Relaxed structures: amorphous Si0.8Zn0.2O1.8 on GaN

The learned potential PET-MAD made the insulator by melting and quenching. DFT then relaxed each cell, the stacks only partly.

A periodic stack with two interfaces, and hydrogen caps where the channel is cut (Ga120H18N120O90Si36Zn9), relaxed in r2SCAN:
393
Lattice="9.5674 5.5237 0 -9.5674 5.5237 0 0 0 46.9144" pbc="T T T"
Ga -1.539 2.774 0.003
Ga 1.64 2.757 0.019
Ga -9.543 5.529 0.035
Ga 0.028 5.498 -0.001
Ga 3.22 5.5 0.011
Ga 6.413 5.493 0.05
Ga -4.725 8.293 0.022
Ga -1.59 8.27 0.037
Ga 4.837 8.253 0.067
N -3.128 1.834 0.639
N -7.931 4.627 0.614
N -4.728 4.58 0.612
N -1.588 4.599 0.641
N -6.336 7.361 0.619
N 0.04 7.359 0.599
N 3.179 7.387 0.602
N -1.561 10.126 0.649
N 0.029 1.826 0.663
N 1.645 4.605 0.666
N 4.82 4.609 0.679
N -3.16 7.358 0.733
Ga -3.175 1.842 2.602
Ga 0.002 1.841 2.602
Ga 3.196 1.844 2.584
Ga -7.966 4.608 2.589
Ga -4.769 4.606 2.581
Ga -1.6 4.605 2.584
Ga 1.602 4.605 2.597
Ga 4.787 4.6 2.609
Ga -3.188 7.362 2.623
Ga 0.004 7.361 2.579
Ga 3.181 7.366 2.584
Ga -1.593 10.125 2.603
N 0 0 3.237
N -4.784 2.762 3.237
N -1.595 2.762 3.237
N 1.595 2.762 3.237
N 4.784 2.762 3.237
N -6.378 5.524 3.237
N -3.189 5.524 3.237
N 0 5.524 3.237
N 3.189 5.524 3.237
N 6.378 5.524 3.237
N -1.595 8.286 3.237
N 1.595 8.286 3.237
Ga 0 0 5.194
Ga -4.784 2.762 5.194
Ga -1.595 2.762 5.194
Ga 1.595 2.762 5.194
Ga 4.784 2.762 5.194
Ga -6.378 5.524 5.194
Ga -3.189 5.524 5.194
Ga 0 5.524 5.194
Ga 3.189 5.524 5.194
Ga 6.378 5.524 5.194
Ga -1.595 8.286 5.194
Ga 1.595 8.286 5.194
N -3.189 1.841 5.834
N 0 1.841 5.834
N 3.189 1.841 5.834
N -7.973 4.603 5.834
N -4.784 4.603 5.834
N -1.595 4.603 5.834
N 1.595 4.603 5.834
N 4.784 4.603 5.834
N 7.973 4.603 5.834
N -3.189 7.365 5.834
N 0 7.365 5.834
N 3.189 7.365 5.834
Ga -3.189 1.841 7.791
Ga 0 1.841 7.791
Ga 3.189 1.841 7.791
Ga -7.973 4.603 7.791
Ga -4.784 4.603 7.791
Ga -1.595 4.603 7.791
Ga 1.595 4.603 7.791
Ga 4.784 4.603 7.791
Ga 7.973 4.603 7.791
Ga -3.189 7.365 7.791
Ga 0 7.365 7.791
Ga 3.189 7.365 7.791
N 0 0 8.432
N -4.784 2.762 8.432
N -1.595 2.762 8.432
N 1.595 2.762 8.432
N 4.784 2.762 8.432
N -6.378 5.524 8.432
N -3.189 5.524 8.432
N 0 5.524 8.432
N 3.189 5.524 8.432
N 6.378 5.524 8.432
N -1.595 8.286 8.432
N 1.595 8.286 8.432
Ga 0 0 10.389
Ga -4.784 2.762 10.389
Ga -1.595 2.762 10.389
Ga 1.595 2.762 10.389
Ga 4.784 2.762 10.389
Ga -6.378 5.524 10.389
Ga -3.189 5.524 10.389
Ga 0 5.524 10.389
Ga 3.189 5.524 10.389
Ga 6.378 5.524 10.389
Ga -1.595 8.286 10.389
Ga 1.595 8.286 10.389
N -3.189 1.841 11.029
N 0 1.841 11.029
N 3.189 1.841 11.029
N -7.973 4.603 11.029
N -4.784 4.603 11.029
N -1.595 4.603 11.029
N 1.595 4.603 11.029
N 4.784 4.603 11.029
N 7.973 4.603 11.029
N -3.189 7.365 11.029
N 0 7.365 11.029
N 3.189 7.365 11.029
H -3.189 1.841 12.049
H 0 1.841 12.049
H 3.189 1.841 12.049
H -7.973 4.603 12.049
H -1.595 4.603 12.049
H 4.784 4.603 12.049
H -3.189 7.365 12.049
H 0 7.365 12.049
H 3.189 7.365 12.049
H -3.189 1.841 16.009
H 0 1.841 16.009
H 3.189 1.841 16.009
H -7.973 4.603 16.009
H -1.595 4.603 16.009
H 4.784 4.603 16.009
H -3.189 7.365 16.009
H 0 7.365 16.009
H 3.189 7.365 16.009
N -3.189 1.841 17.029
N 0 1.841 17.029
N 3.189 1.841 17.029
N -7.973 4.603 17.029
N -4.784 4.603 17.029
N -1.595 4.603 17.029
N 1.595 4.603 17.029
N 4.784 4.603 17.029
N 7.973 4.603 17.029
N -3.189 7.365 17.029
N 0 7.365 17.029
N 3.189 7.365 17.029
Ga 0 0 17.669
Ga -4.784 2.762 17.669
Ga -1.595 2.762 17.669
Ga 1.595 2.762 17.669
Ga 4.784 2.762 17.669
Ga -6.378 5.524 17.669
Ga -3.189 5.524 17.669
Ga 0 5.524 17.669
Ga 3.189 5.524 17.669
Ga 6.378 5.524 17.669
Ga -1.595 8.286 17.669
Ga 1.595 8.286 17.669
N 0 0 19.626
N -4.784 2.762 19.626
N -1.595 2.762 19.626
N 1.595 2.762 19.626
N 4.784 2.762 19.626
N -6.378 5.524 19.626
N -3.189 5.524 19.626
N 0 5.524 19.626
N 3.189 5.524 19.626
N 6.378 5.524 19.626
N -1.595 8.286 19.626
N 1.595 8.286 19.626
Ga -3.189 1.841 20.266
Ga 0 1.841 20.266
Ga 3.189 1.841 20.266
Ga -7.973 4.603 20.266
Ga -4.784 4.603 20.266
Ga -1.595 4.603 20.266
Ga 1.595 4.603 20.266
Ga 4.784 4.603 20.266
Ga 7.973 4.603 20.266
Ga -3.189 7.365 20.266
Ga 0 7.365 20.266
Ga 3.189 7.365 20.266
N -3.189 1.841 22.223
N 0 1.841 22.223
N 3.189 1.841 22.223
N -7.973 4.603 22.223
N -4.784 4.603 22.223
N -1.595 4.603 22.223
N 1.595 4.603 22.223
N 4.784 4.603 22.223
N 7.973 4.603 22.223
N -3.189 7.365 22.223
N 0 7.365 22.223
N 3.189 7.365 22.223
Ga 0 0 22.863
Ga -4.784 2.762 22.863
Ga -1.595 2.762 22.863
Ga 1.595 2.762 22.863
Ga 4.784 2.762 22.863
Ga -6.378 5.524 22.863
Ga -3.189 5.524 22.863
Ga 0 5.524 22.863
Ga 3.189 5.524 22.863
Ga 6.378 5.524 22.863
Ga -1.595 8.286 22.863
Ga 1.595 8.286 22.863
N 0 0 24.82
N -4.784 2.762 24.82
N -1.595 2.762 24.82
N 1.595 2.762 24.82
N 4.784 2.762 24.82
N -6.378 5.524 24.82
N -3.189 5.524 24.82
N 0 5.524 24.82
N 3.189 5.524 24.82
N 6.378 5.524 24.82
N -1.595 8.286 24.82
N 1.595 8.286 24.82
Ga -4.78 4.599 25.441
Ga -1.603 10.117 25.449
Ga 1.593 10.119 25.393
Ga -3.192 1.843 25.461
Ga -0.007 1.848 25.476
Ga 3.17 1.862 25.465
Ga -1.586 4.62 25.476
Ga 1.594 4.591 25.517
Ga 4.776 4.604 25.511
Ga -3.193 7.371 25.468
Ga 0.005 7.362 25.497
Ga 3.191 7.362 25.478
N 1.589 10.114 27.27
N -0.091 1.839 27.432
N 3.104 1.893 27.397
N -4.78 4.606 27.388
N -1.589 4.679 27.433
N -3.218 7.384 27.42
N 3.2 7.354 27.438
N 6.342 7.374 27.394
N -1.638 10.088 27.375
N 1.586 4.557 27.481
N 4.757 4.603 27.511
N 0.027 7.362 27.462
Ga -6.406 5.552 27.876
Ga -0.029 11.005 27.917
Ga -1.666 2.813 28.046
Ga 6.39 5.533 28.044
Ga -3.217 5.564 27.996
Ga 1.618 8.318 28.028
Ga 4.723 2.734 28.078
Ga -4.797 2.769 28.053
Ga 3.152 5.524 28.136
Ga -1.588 8.278 28.083
Ga 1.483 2.711 28.202
Ga 0.027 5.528 28.166
O 0.176 10.503 29.64
O -6.68 5.581 29.652
O -2.122 3.321 29.753
O 6.587 5.685 29.826
O -1.607 7.881 29.848
O 1.999 8.653 29.844
O -4.972 7.851 29.853
O 0.932 2.583 29.982
O -4.684 2.964 29.966
O 0.324 5.388 29.973
O -3.716 5.467 30.017
O 2.963 5.804 29.99
Si -7.92 4.705 30.2
Si -3.415 3.855 30.499
Si 1.62 5.538 30.894
Si -4.447 6.776 30.894
Zn 3.407 7.718 31.107
Si 7.37 5.686 31.205
O -0.903 1.093 31.296
Si 0.15 2.288 31.348
Si -1.921 8.173 31.381
O -7.879 5.08 31.768
O 1.469 6.934 31.765
O -3.306 7.448 31.804
O -1.903 9.733 31.752
O -0.683 3.532 32.046
O -3.222 3.96 32.106
O 1.915 4.458 32.083
O -5.442 6.222 32.06
O 6.38 6.315 32.345
O -0.912 7.537 32.463
O 1.199 2.04 32.608
O -5.837 3.635 32.562
Si -6.483 5.104 32.558
O 3.764 6.488 32.757
Si -1.901 3.852 33.031
Si 0.571 7.472 32.986
Si 1.718 3.403 33.287
Si 5.165 5.98 33.299
O 1.163 8.871 33.476
O -1.515 5.211 33.828
O 3.117 2.989 34.03
O 5.233 4.513 33.985
Zn 3.593 7.962 34.127
O -6.877 5.416 34.195
O -2.125 2.852 34.295
O 0.669 6.552 34.318
O 0.773 3.977 34.512
O 5.284 6.975 34.632
Si -0.192 5.269 34.76
Si 1.687 9.652 34.788
Si 4.29 3.625 34.924
Si -2.9 1.918 35.334
Zn -5.378 6.208 35.331
O 0.328 10.233 35.388
O 7.558 6.113 35.512
O -4.409 7.951 35.62
O 2.675 8.717 35.603
O -4.233 5.013 36.126
O 3.63 4.455 36.199
Si 8.752 5.372 36.288
O -0.661 5.451 36.299
O -3.428 2.553 36.721
O 2.45 2.234 36.873
Zn -3.018 8.486 36.914
O 0.021 1.01 37.059
O -1.506 9.769 37.219
Si -3.798 4.035 37.283
Si 2.791 3.746 37.388
Si 1.502 1.157 37.629
O -7.118 5.351 37.552
Si -1.413 5.629 37.702
O 1.364 4.364 37.792
O -2.244 7 37.859
O -2.419 4.425 38.044
O -4.904 4.087 38.538
O 3.553 3.744 38.814
Si -6.441 4.522 38.771
O 6.064 3.576 38.864
O -0.425 5.692 39.009
O 2.234 8.739 38.995
Zn 7.744 4.662 39.12
O 1.276 1.528 39.171
Si 1.048 5.071 39.215
O 2.14 6.231 39.392
O 7.58 6.413 39.603
Si 4.811 3.996 39.783
Zn -2.521 7.329 39.752
Si 2.177 7.626 40.147
O -6.579 5.43 40.164
O 4.877 5.507 40.386
Si -8.044 6.155 40.498
O -1.456 8.757 40.507
O 1.199 4.196 40.551
O 0.467 10.462 40.639
O -1.033 2.981 40.868
O -3.711 6.156 40.911
Si -1.989 1.676 40.962
O -3.572 2.378 41.113
O 4.773 3.023 41.069
O 3.499 7.669 41.076
O 0.933 7.878 41.123
Zn -4.173 4.304 41.295
Si -0.123 9.097 41.329
Si 4.798 6.769 41.376
Si 0.441 3.148 41.509
O 1.305 1.761 41.626
Si -4.324 7.289 41.958
O 7.798 6.378 42.306
O -5.657 6.831 42.758
O -5.346 4.248 42.85
O 4.801 6.342 42.925
O -0.278 9.269 42.929
O 0.237 3.723 42.977
O -3.14 7.621 42.983
O -7.744 5.162 43.201
Si -6.17 5.518 43.497
Zn -1.564 0.957 44.139
Si 0.701 9.853 44.066
Zn 3.383 8.674 44.259
Si 4.887 6.262 44.538
Si 0.169 3.617 44.576
Si -3.083 7.501 44.616
O 1.545 8.696 44.934
O -1.204 2.723 45.038
O 1.44 2.787 45.13
O -6.063 5.297 45.091
O 3.587 5.551 45.123
O 6.344 5.733 45.069
O -3.118 5.932 45.078
O 4.841 7.844 45.1
O -1.73 8.224 45.148
O -0.112 10.864 45.055
O 0.053 5.11 45.15
O -4.413 8.268 45.159
Ga -6.303 5.535 46.908
Ga -3.146 5.562 46.867
Ga 1.586 8.321 46.892

A periodic stack with two interfaces, and hydrogen caps where the channel is cut (Ga120H18N120O90Si36Zn9), relaxed in r2SCAN:
393
Lattice="9.5674 5.5237 0 -9.5674 5.5237 0 0 0 48.0023" pbc="T T T"
Ga -1.671 2.818 0.02
Ga 3.202 5.523 0.036
Ga 6.368 5.526 0.057
Ga 1.551 8.214 0.09
Ga -4.792 8.273 0.137
Ga -1.635 8.312 0.096
Ga -0.086 5.533 0.165
N -4.817 4.631 0.543
N 1.569 10.129 0.485
N -0.04 1.884 0.6
N 3.145 1.861 0.566
N 1.578 4.627 0.616
N 6.296 7.365 0.611
N -1.684 4.633 0.714
N 4.796 4.585 0.679
N 7.951 4.639 0.688
N -3.218 7.385 0.735
N -0.048 7.401 0.723
N 3.164 7.352 0.687
Ga -7.972 4.612 2.53
Ga -4.787 4.611 2.522
Ga 3.176 1.838 2.559
Ga -0.006 1.851 2.559
Ga -1.618 4.607 2.62
Ga 1.597 4.6 2.579
Ga 4.791 4.601 2.625
Ga 7.972 4.61 2.611
Ga -3.19 7.36 2.637
Ga -0.006 7.374 2.641
Ga 3.194 7.365 2.609
Ga 6.361 7.37 2.575
N 0 0 3.237
N -4.784 2.762 3.237
N -1.595 2.762 3.237
N 1.595 2.762 3.237
N 4.784 2.762 3.237
N -6.378 5.524 3.237
N -3.189 5.524 3.237
N 0 5.524 3.237
N 3.189 5.524 3.237
N 6.378 5.524 3.237
N -1.595 8.286 3.237
N 1.595 8.286 3.237
Ga 0 0 5.194
Ga -4.784 2.762 5.194
Ga -1.595 2.762 5.194
Ga 1.595 2.762 5.194
Ga 4.784 2.762 5.194
Ga -6.378 5.524 5.194
Ga -3.189 5.524 5.194
Ga 0 5.524 5.194
Ga 3.189 5.524 5.194
Ga 6.378 5.524 5.194
Ga -1.595 8.286 5.194
Ga 1.595 8.286 5.194
N -3.189 1.841 5.834
N 0 1.841 5.834
N 3.189 1.841 5.834
N -7.973 4.603 5.834
N -4.784 4.603 5.834
N -1.595 4.603 5.834
N 1.595 4.603 5.834
N 4.784 4.603 5.834
N 7.973 4.603 5.834
N -3.189 7.365 5.834
N 0 7.365 5.834
N 3.189 7.365 5.834
Ga -3.189 1.841 7.791
Ga 0 1.841 7.791
Ga 3.189 1.841 7.791
Ga -7.973 4.603 7.791
Ga -4.784 4.603 7.791
Ga -1.595 4.603 7.791
Ga 1.595 4.603 7.791
Ga 4.784 4.603 7.791
Ga 7.973 4.603 7.791
Ga -3.189 7.365 7.791
Ga 0 7.365 7.791
Ga 3.189 7.365 7.791
N 0 0 8.432
N -4.784 2.762 8.432
N -1.595 2.762 8.432
N 1.595 2.762 8.432
N 4.784 2.762 8.432
N -6.378 5.524 8.432
N -3.189 5.524 8.432
N 0 5.524 8.432
N 3.189 5.524 8.432
N 6.378 5.524 8.432
N -1.595 8.286 8.432
N 1.595 8.286 8.432
Ga 0 0 10.389
Ga -4.784 2.762 10.389
Ga -1.595 2.762 10.389
Ga 1.595 2.762 10.389
Ga 4.784 2.762 10.389
Ga -6.378 5.524 10.389
Ga -3.189 5.524 10.389
Ga 0 5.524 10.389
Ga 3.189 5.524 10.389
Ga 6.378 5.524 10.389
Ga -1.595 8.286 10.389
Ga 1.595 8.286 10.389
N -3.189 1.841 11.029
N 0 1.841 11.029
N 3.189 1.841 11.029
N -7.973 4.603 11.029
N -4.784 4.603 11.029
N -1.595 4.603 11.029
N 1.595 4.603 11.029
N 4.784 4.603 11.029
N 7.973 4.603 11.029
N -3.189 7.365 11.029
N 0 7.365 11.029
N 3.189 7.365 11.029
H -3.189 1.841 12.049
H 0 1.841 12.049
H 3.189 1.841 12.049
H -7.973 4.603 12.049
H -1.595 4.603 12.049
H 4.784 4.603 12.049
H -3.189 7.365 12.049
H 0 7.365 12.049
H 3.189 7.365 12.049
H -3.189 1.841 16.009
H 0 1.841 16.009
H 3.189 1.841 16.009
H -7.973 4.603 16.009
H -1.595 4.603 16.009
H 4.784 4.603 16.009
H -3.189 7.365 16.009
H 0 7.365 16.009
H 3.189 7.365 16.009
N -3.189 1.841 17.029
N 0 1.841 17.029
N 3.189 1.841 17.029
N -7.973 4.603 17.029
N -4.784 4.603 17.029
N -1.595 4.603 17.029
N 1.595 4.603 17.029
N 4.784 4.603 17.029
N 7.973 4.603 17.029
N -3.189 7.365 17.029
N 0 7.365 17.029
N 3.189 7.365 17.029
Ga 0 0 17.669
Ga -4.784 2.762 17.669
Ga -1.595 2.762 17.669
Ga 1.595 2.762 17.669
Ga 4.784 2.762 17.669
Ga -6.378 5.524 17.669
Ga -3.189 5.524 17.669
Ga 0 5.524 17.669
Ga 3.189 5.524 17.669
Ga 6.378 5.524 17.669
Ga -1.595 8.286 17.669
Ga 1.595 8.286 17.669
N 0 0 19.626
N -4.784 2.762 19.626
N -1.595 2.762 19.626
N 1.595 2.762 19.626
N 4.784 2.762 19.626
N -6.378 5.524 19.626
N -3.189 5.524 19.626
N 0 5.524 19.626
N 3.189 5.524 19.626
N 6.378 5.524 19.626
N -1.595 8.286 19.626
N 1.595 8.286 19.626
Ga -3.189 1.841 20.266
Ga 0 1.841 20.266
Ga 3.189 1.841 20.266
Ga -7.973 4.603 20.266
Ga -4.784 4.603 20.266
Ga -1.595 4.603 20.266
Ga 1.595 4.603 20.266
Ga 4.784 4.603 20.266
Ga 7.973 4.603 20.266
Ga -3.189 7.365 20.266
Ga 0 7.365 20.266
Ga 3.189 7.365 20.266
N -3.189 1.841 22.223
N 0 1.841 22.223
N 3.189 1.841 22.223
N -7.973 4.603 22.223
N -4.784 4.603 22.223
N -1.595 4.603 22.223
N 1.595 4.603 22.223
N 4.784 4.603 22.223
N 7.973 4.603 22.223
N -3.189 7.365 22.223
N 0 7.365 22.223
N 3.189 7.365 22.223
Ga 0 0 22.863
Ga -4.784 2.762 22.863
Ga -1.595 2.762 22.863
Ga 1.595 2.762 22.863
Ga 4.784 2.762 22.863
Ga -6.378 5.524 22.863
Ga -3.189 5.524 22.863
Ga 0 5.524 22.863
Ga 3.189 5.524 22.863
Ga 6.378 5.524 22.863
Ga -1.595 8.286 22.863
Ga 1.595 8.286 22.863
N 0 0 24.82
N -4.784 2.762 24.82
N -1.595 2.762 24.82
N 1.595 2.762 24.82
N 4.784 2.762 24.82
N -6.378 5.524 24.82
N -3.189 5.524 24.82
N 0 5.524 24.82
N 3.189 5.524 24.82
N 6.378 5.524 24.82
N -1.595 8.286 24.82
N 1.595 8.286 24.82
Ga -4.792 4.606 25.443
Ga -3.191 7.361 25.418
Ga 0.013 7.355 25.438
Ga -3.186 1.845 25.483
Ga 0.002 1.842 25.49
Ga 3.185 1.843 25.47
Ga -1.584 4.579 25.516
Ga 1.599 4.585 25.478
Ga 4.786 4.604 25.451
Ga 7.981 4.617 25.462
Ga 3.208 7.375 25.487
Ga 1.597 10.121 25.457
N -3.161 7.337 27.346
N 0.025 1.811 27.428
N 1.638 4.54 27.43
N -4.781 4.629 27.372
N 4.802 4.583 27.405
N 0.044 7.316 27.369
N 6.387 7.335 27.423
N -6.353 7.364 27.414
N -1.564 10.132 27.435
N 1.621 10.078 27.386
N 3.284 7.383 27.47
N -1.569 4.51 27.555
Ga -1.545 8.257 27.884
Ga -6.367 5.513 28.038
Ga -3.179 5.493 27.975
Ga 3.223 5.508 28.004
Ga 6.382 5.503 28.047
Ga -4.756 8.261 27.98
Ga 1.635 8.253 28.034
Ga 1.609 2.698 28.148
Ga -4.67 2.839 28.118
Ga -9.518 5.505 28.073
Ga 0.045 5.477 28.082
Ga -1.588 2.592 28.241
O -3.906 3.456 29.726
O -1.66 8.146 29.731
O -4.396 8.375 29.834
O -1.47 1.662 29.86
O 1.542 2.202 29.935
O 6.175 5.443 29.902
O 0.431 5.497 29.866
O -6.482 5.589 29.856
O 3.132 5.578 29.903
O -3.343 5.96 29.859
O 1.563 7.872 29.86
O 0.512 10.728 29.884
Si 1.706 6.313 30.418
Si -3.068 7.563 30.35
Si -7.844 6.203 30.478
Zn -0.079 9.063 30.823
Si -3.739 4.585 30.873
Zn 4.632 4.644 30.882
Si 7.24 6.257 30.887
O 8.117 5.077 31.715
O -2.363 4.482 31.787
O -4.898 4.8 31.907
O -2.844 7.532 31.898
O 1.802 6.336 32.002
O 6.354 7.007 31.978
O -7.929 6.145 32.149
O 5.285 4.122 32.638
O 0.292 8.449 32.586
O 2.762 3.635 32.942
Zn -2.185 5.99 32.931
Zn -2.671 2.867 32.983
Zn -2.345 9.13 33.121
Zn 1.451 2.412 33.191
Zn -6.064 5.389 33.199
Zn 9.334 5.579 33.195
Si 1.24 7.282 33.196
Si 4.202 3.383 33.569
O -5.266 7.2 33.908
O 2.558 7.773 34.002
O 0.403 6.25 34.149
O -0.008 1.773 34.177
O -2.193 7.389 34.206
O -1.997 3.517 34.524
O -1.278 10.184 34.577
O -6.313 4.633 34.877
Si -0.734 2.848 35.243
O 4.587 3.631 35.164
Si 2.527 8.807 35.272
O 0.475 3.953 35.446
O 0.9 9.008 35.442
Si -5.017 7.551 35.549
Si 0.265 5.548 35.617
Si -2.166 7.079 35.775
Si -0.543 9.574 35.879
O -1.297 5.759 36.013
O -3.71 6.946 36.261
O -6.293 7.182 36.399
O -1.48 8.369 36.51
O 3.029 8.042 36.646
O -1.126 2.259 36.712
O 1.29 6.165 36.689
O -0.227 10.449 37.222
Si 2.041 7.228 37.659
O 1.142 1.8 37.778
O -7.165 5.083 37.75
Si -6.972 6.693 37.764
Si -0.315 2.375 38.125
O 1.032 8.41 38.282
Si 0.979 10.051 38.266
O -0.083 3.895 38.55
O -0.828 6.337 38.461
Zn -1.087 8.075 38.678
O 2.673 6.494 38.961
O -6.187 7.124 39.077
O -0.908 1.545 39.394
Si -0.52 5.16 39.45
O -2.011 9.317 39.564
O 4.968 3.478 39.782
O 0.685 10.56 39.758
O 2.528 4.016 39.962
Si 3.566 2.803 40.137
O -1.878 4.721 40.217
Si 2.289 5.581 40.29
Si -0.12 0.698 40.541
O 0.68 5.632 40.487
Si -3.181 8.724 40.465
O -3.116 7.097 40.696
O 0.938 1.643 41.327
Si -2.685 5.638 41.263
O 3.457 2.143 41.617
O 3.158 6.039 41.611
O -3.98 4.784 41.718
O 8.51 5.61 41.687
O 6.36 4.053 41.862
O -0.931 8.487 42.264
O -1.587 5.897 42.43
Si -1.733 9.893 42.441
Si 2.093 1.848 42.452
O 4.915 7.829 42.558
Si 3.922 6.594 42.947
Si -4.295 3.846 42.998
Si -1.336 7.251 43.24
O 1.863 3.119 43.402
O -7.424 6.114 43.455
O -5.463 4.537 43.848
O 4.691 5.418 43.844
O -2.999 3.882 43.93
O 7.781 4.591 44.039
O 2.863 7.276 43.964
O -2.747 7.513 44.014
O -0.092 7.15 44.236
O -2.023 1.533 44.368
O -0.479 3.591 44.404
Si -6.708 5.242 44.607
Si 1.093 3.601 44.733
Si -1.939 3.087 44.809
O 1.509 5.16 44.833
O 1.919 9.49 44.997
Si 7.775 5.703 45.181
Si 2.75 8.139 45.305
Si 4.868 4.875 45.369
Si 0.558 6.305 45.404
Si -3.137 7.696 45.563
O 5.114 3.252 45.666
O -6.399 5.965 46.003
O 1.445 2.828 46.087
O 6.314 5.496 46.061
O 8.978 5.74 46.207
O 4.065 8.348 46.186
O 3.701 5.406 46.293
O -3.59 6.326 46.268
O 1.584 7.36 46.26
O -1.915 8.43 46.32
O -2.281 3.216 46.367
O -0.506 5.728 46.422
Ga -6.382 5.56 47.78
Ga 1.545 2.799 47.889
Ga -3.213 5.58 47.909
Ga 9.496 5.56 47.945
Ga 4.706 8.306 47.916
